Relaxed surfaces of Sr5Cu2O8 (I4/mmm)

Miller indices refer to the conventional cell with roughly a = 8.2 Å, c = 6.6 Å. A slab's termination, or an adsorbate's site, needn't be the most stable one. Unless it was free, the lattice is the bulk crystal's, which may come from another functional.

A (101) slab (6 Cu, 24 O and 15 Sr atoms), relaxed in r2SCAN+U:
45
Lattice="6.5723 0 0 1.6143 6.371 0 0 0 30.5816" pbc="T T F"
O 6.917 5.383 7.91
Sr 6.993 3.231 8.818
Sr 4.85 5.985 8.818
Cu 8.093 6.298 8.935
O 5.242 1.374 9.124
O 2.619 4.744 9.124
O 1.274 0.992 9.8
Sr 3.231 2.515 10.365
O 5.307 4.13 10.42
O 3.768 0.189 11.443
O 1.109 3.606 11.443
Cu 6.5 5.059 11.51
Sr 5.99 1.793 11.588
Sr 3.209 5.367 11.588
O 7.624 5.933 12.731
O 3.796 2.955 12.77
Sr 3.839 0.691 13.898
Sr 1.613 3.551 13.898
Cu 4.9 3.813 14.015
O 5.996 2.294 14.093
O 3.697 5.249 14.093
O 6.1 4.747 15.109
Sr 0 0 15.291
O 2.087 1.624 15.472
O 4.49 1.122 16.489
O 2.19 4.077 16.489
Cu 3.287 2.558 16.567
Sr 6.574 2.82 16.684
Sr 4.348 5.68 16.684
O 4.39 3.416 17.812
O 0.562 0.438 17.85
Sr 4.977 1.004 18.994
Sr 2.196 4.578 18.994
Cu 1.686 1.312 19.071
O 7.078 2.765 19.139
O 4.418 6.182 19.139
O 2.88 2.241 20.162
Sr 4.956 3.856 20.217
O 6.913 5.379 20.781
O 5.567 1.627 21.458
O 2.945 4.997 21.458
Cu 0.093 0.073 21.646
Sr 3.337 0.386 21.764
Sr 1.194 3.14 21.764
O 1.27 0.988 22.671

A (101) slab (6 Cu, 24 O and 15 Sr atoms), relaxed in r2SCAN+U with the first 15 atoms held:
45
Lattice="6.5723 0 0 1.6143 6.371 0 0 0 29.5917" pbc="T T F"
O 6.1 4.747 12.77
Sr 0 0 12.941
O 2.087 1.624 13.112
O 4.485 1.12 14.13
O 2.187 4.073 14.13
Cu 3.286 2.557 14.208
Sr 6.572 2.824 14.341
Sr 4.352 5.677 14.341
O 0.573 0.446 15.49
O 4.385 3.413 15.462
Sr 4.958 1.034 16.611
Sr 2.221 4.552 16.611
Cu 1.672 1.301 16.743
O 7.045 2.739 16.822
O 4.385 6.157 16.822
O 1.133 0.882 8.006
Sr 2.876 2.238 8.061
O 5.257 4.091 8.25
O 3.904 0.263 9.068
O 1.213 3.719 9.068
Cu 6.544 5.093 9.129
Sr 5.992 1.901 9.202
Sr 3.315 5.342 9.202
O 7.623 5.932 10.42
O 3.755 2.922 10.497
Sr 3.853 0.681 11.532
Sr 1.607 3.568 11.532
Cu 4.886 3.803 11.691
O 5.997 2.3 11.759
O 3.702 5.249 11.759
O 2.873 2.236 17.855
Sr 4.962 3.861 17.995
O 7.004 5.45 18.221
O 5.547 1.562 19.217
O 2.876 4.994 19.217
Cu 0.036 0.028 19.268
Sr 3.372 0.366 19.408
Sr 1.183 3.179 19.408
O 1.105 0.86 20.534
O 5.298 4.123 20.616
Sr 5.806 1.966 21.644
Sr 3.332 5.145 21.644
Cu 6.539 5.089 21.723
O 4.004 0.275 21.857
O 1.25 3.814 21.857

A (312) slab (12 Cu, 48 O and 30 Sr atoms), relaxed in r2SCAN+U:
90
Lattice="6.5723 0 0 0.1153 16.0749 0 0 0 28.3652" pbc="T T F"
O 5.406 14.635 7.855
Sr 5.643 0.82 8.166
O 4.487 7.072 8.51
O 6.105 3.374 8.661
O 1.12 15.584 8.821
Sr 3.348 14.389 8.928
Cu 6.579 14.044 9.111
Cu 3.497 5.847 9.198
Sr 0.043 5.919 9.174
Sr 1.468 2.378 9.413
O 2.252 4.61 9.519
O 5.325 12.761 9.741
O 3.732 0.654 9.763
O 0.427 8.436 9.784
Sr 0.472 10.853 10.018
O 1.358 13.303 10.242
Sr 4.455 3.12 10.372
Sr 4.683 8.362 10.645
O 6.103 1.333 10.72
O 4.517 5.65 10.663
O 2.589 9.681 10.81
Cu 4.873 0.027 11.168
Cu 1.584 8.101 11.157
Sr 3.258 12.122 11.313
Sr 1.682 15.884 11.315
O 3.829 14.683 11.538
O 0.488 6.666 11.651
O 2.161 2.465 11.758
O 5.411 10.553 11.841
Sr 2.225 4.978 12.099
Sr 6.068 13.141 12.212
O 2.885 7.541 12.433
O 6.085 15.615 12.599
O 1.195 11.437 12.689
O 4.393 3.469 12.8
Sr 0.018 2.186 13.066
Sr 5.004 6.216 13.111
Cu 3.274 2.012 13.189
Cu 6.617 10.048 13.184
Sr 3.364 9.821 13.37
O 5.547 8.588 13.613
O 2.072 0.663 13.695
O 3.909 12.476 13.718
O 0.488 4.584 13.859
Sr 3.921 14.961 14.059
Sr 1.152 7.16 14.307
O 4.47 1.462 14.506
O 1.164 9.645 14.647
O 2.886 5.383 14.671
O 6.099 13.533 14.752
Sr 1.709 12.3 14.995
Cu 1.684 4.034 15.176
Cu 5.029 12.073 15.181
Sr 4.94 3.86 15.299
Sr 6.641 15.905 15.254
O 0.565 2.577 15.565
O 3.878 10.684 15.676
O 5.561 6.505 15.766
O 2.188 14.58 15.932
Sr 5.578 8.98 16.153
Sr 2.733 1.068 16.266
O 6.235 11.568 16.524
O 2.797 3.581 16.607
O 4.585 15.455 16.714
O 1.245 7.438 16.828
Sr 3.391 6.237 17.051
Sr 1.816 9.999 17.052
Cu 0.085 6.019 17.198
Cu 3.49 14.02 17.208
O 5.427 4.713 17.646
O 2.485 12.44 17.555
O 0.441 0.396 17.703
Sr 0.39 13.759 17.721
Sr 0.503 2.926 17.993
O 3.716 8.818 18.123
Sr 4.601 11.268 18.347
O 1.226 5.392 18.603
O 6.32 9.36 18.624
O 4.646 13.685 18.581
O 2.706 1.436 18.846
Sr 3.49 3.668 18.952
Sr 4.916 0.127 19.191
Cu 1.461 0.198 19.168
Cu 5.067 8.077 19.254
Sr 1.725 7.732 19.437
O 3.954 6.537 19.544
O 5.426 2.672 19.704
O 0.586 15.049 19.855
Sr 5.887 5.226 20.2
O 6.24 7.486 20.51

A (211) slab (8 Cu, 32 O and 20 Sr atoms), relaxed in r2SCAN+U:
60
Lattice="6.5723 0 0 1.7295 10.2283 0 0 0 28.0141" pbc="T T F"
O 6.08 0.103 7.688
Sr 2.314 4.061 8.479
O 2.81 6.657 8.474
Sr 3.352 9.278 8.518
O 2.078 1.672 8.62
Cu 6.807 9.255 8.579
O 5.556 8.089 9.106
O 4.25 3.055 9.417
Sr 4.738 5.857 9.442
Sr 6.362 1.776 9.536
Cu 3.221 1.572 10.044
O 7.844 9.31 10.042
O 7.069 4.22 10.117
Sr 1.18 6.77 10.235
O 2.09 0.287 10.792
O 2.848 5.14 10.946
O 4.492 1.288 11.418
Cu 1.654 3.908 11.626
Sr 5.559 8.946 11.574
O 5.508 6.429 11.727
Sr 4.947 3.747 11.821
Sr 0.034 0.111 12.337
O 0.542 2.569 12.275
O 7.732 7.635 12.552
Sr 3.35 6.415 13.06
O 2.735 3.772 13.154
Cu 6.617 6.285 13.228
Sr 2.764 1.289 13.321
O 3.835 8.911 13.382
O 5.421 5.059 13.99
O 6.224 9.864 14.024
O 1.239 6.012 14.632
Sr 0.58 3.406 14.693
Cu 5.029 8.638 14.786
O 0.609 0.923 14.86
Sr 1.723 8.508 14.954
O 3.914 7.288 15.462
O 2.801 2.126 15.739
Sr 3.31 4.584 15.677
Sr 4.969 0.948 16.193
O 6.138 8.494 16.287
Cu 1.69 0.787 16.388
Sr 6.087 5.977 16.44
O 5.425 3.407 16.596
O 2.226 9.784 17.068
O 1.254 4.408 17.222
Sr 3.893 8.153 17.779
O 2.847 0.475 17.897
Cu 6.695 3.123 17.97
O 3.802 5.613 17.972
Sr 3.554 2.919 18.478
O 5.666 1.64 18.598
Sr 6.908 9.067 18.572
O 6.09 6.834 18.908
O 1.266 3.023 19.394
Cu 4.839 5.668 19.435
Sr 1.029 0.634 19.535
Sr 1.721 5.645 19.496
O 2.263 8.266 19.54
O 3.836 4.592 20.326

A (112) slab (8 Cu, 32 O and 20 Sr atoms), relaxed in r2SCAN+U with the first 24 atoms held:
60
Lattice="6.5723 0 0 0 11.4168 0 0 0 26.4213" pbc="T T F"
O 2.087 1.531 11.228
O 2.087 9.886 11.228
Sr 0 0 11.796
Cu 3.286 2.854 11.796
Sr 0 3.152 11.796
Sr 0 8.265 11.796
Cu 3.286 8.563 11.796
O 4.485 1.531 12.364
O 4.485 9.886 12.364
O 4.385 4.177 12.54
O 4.385 7.24 12.54
Sr 2.221 5.708 13.063
Sr 2.738 0 13.358
O 0.573 1.531 13.882
O 0.573 9.886 13.882
O 0.473 4.177 14.057
O 0.473 7.24 14.057
Sr 4.958 2.557 14.625
Cu 1.672 2.854 14.625
Sr 4.958 5.708 14.625
Cu 1.672 8.563 14.625
Sr 4.958 8.86 14.625
O 2.871 4.177 15.193
O 2.871 7.24 15.193
Sr 5.423 0 7.671
O 3.764 1.503 8.309
O 3.764 9.914 8.309
O 3.556 4.103 8.665
O 3.556 7.314 8.665
Cu 4.891 2.844 8.937
Cu 4.891 8.572 8.937
Sr 1.728 2.532 9.038
Sr 1.728 8.884 9.038
Sr 1.526 5.708 9.269
O 6.224 4.087 9.446
O 6.224 7.33 9.446
O 6.069 1.457 9.489
O 6.069 9.96 9.489
Sr 4.507 5.708 10.239
Sr 3.815 0 10.334
O 2.117 4.162 11.15
O 2.117 7.255 11.15
O 2.841 1.547 15.271
O 2.841 9.87 15.271
Sr 1.143 5.708 16.088
Sr 0.451 0 16.182
O 5.462 4.251 16.932
O 5.462 7.166 16.932
O 5.306 1.622 16.975
O 5.306 9.795 16.975
Sr 3.432 0 17.152
Sr 3.23 3.176 17.383
Sr 3.23 8.241 17.383
Cu 0.067 2.864 17.485
Cu 0.067 8.553 17.485
O 1.402 1.605 17.756
O 1.402 9.812 17.756
O 1.194 4.205 18.112
O 1.194 7.212 18.112
Sr 6.108 5.708 18.75
